Relaxed surfaces of ZrP2O7 (Pa-3)

Miller indices refer to the conventional cell with roughly a = 8.5 Å. A slab's termination, or an adsorbate's site, needn't be the most stable one. Unless it was free, the lattice is the bulk crystal's, which may come from another functional.

A (100) slab (56 O, 16 P and 8 Zr atoms), relaxed in r2SCAN:
80
Lattice="8.4691 0 0 0 8.4691 0 0 0 32.3776" pbc="T T F"
O 3.787 0.504 7.804
O 0.448 4.739 7.804
P 3.361 1.044 9.082
P 0.873 5.278 9.082
O 3.686 2.539 9.379
O 0.549 6.773 9.379
O 1.879 0.838 9.507
O 2.355 5.073 9.507
Zr 0.1 0.116 10.079
Zr 4.135 4.35 10.079
O 7.951 2.106 10.181
O 6.162 3.871 10.153
O 4.753 6.341 10.181
O 6.541 8.105 10.153
O 4.113 0.328 10.347
O 0.121 4.563 10.347
P 7.525 3.47 10.69
P 5.178 7.705 10.69
O 3.817 3.963 12.016
O 0.418 8.198 12.016
O 7.544 3.487 12.223
O 5.159 7.721 12.223
O 3.811 1.768 13.267
P 3.353 3.211 13.269
O 0.424 6.003 13.267
P 0.882 7.445 13.269
O 1.861 3.378 13.457
O 2.374 7.613 13.457
Zr 8.406 4.059 13.983
Zr 4.298 8.293 13.983
O 4.058 3.919 14.497
O 0.176 8.154 14.497
O 6.218 0.418 14.589
O 6.486 4.652 14.589
O 8.056 2.132 14.72
O 4.648 6.366 14.72
P 7.607 0.737 15.105
P 5.097 4.971 15.105
O 3.495 0.489 15.784
O 0.74 4.724 15.784
O 7.729 0.489 16.593
O 4.974 4.724 16.593
P 3.372 0.737 17.273
P 0.862 4.971 17.273
O 3.821 2.132 17.658
O 0.413 6.366 17.658
O 1.983 0.418 17.789
O 2.252 4.652 17.789
O 8.293 3.919 17.88
O 4.411 8.154 17.88
Zr 4.171 4.059 18.395
Zr 0.064 8.293 18.395
O 6.095 3.378 18.92
O 6.608 7.613 18.92
O 8.045 1.768 19.111
P 7.588 3.211 19.108
O 4.658 6.003 19.111
P 5.116 7.445 19.108
O 3.31 3.487 20.155
O 0.925 7.721 20.155
O 8.051 3.963 20.361
O 4.652 8.198 20.361
P 3.291 3.47 21.688
P 0.944 7.705 21.688
O 8.348 0.328 22.031
O 4.356 4.563 22.031
O 3.717 2.106 22.197
O 1.928 3.871 22.225
O 0.518 6.341 22.197
O 2.307 8.105 22.225
Zr 4.335 0.116 22.298
Zr 8.369 4.35 22.298
O 6.114 0.838 22.87
O 6.59 5.073 22.87
O 7.92 2.539 22.999
O 4.783 6.773 22.999
P 7.596 1.044 23.295
P 5.108 5.278 23.295
O 8.022 0.504 24.574
O 4.682 4.739 24.574
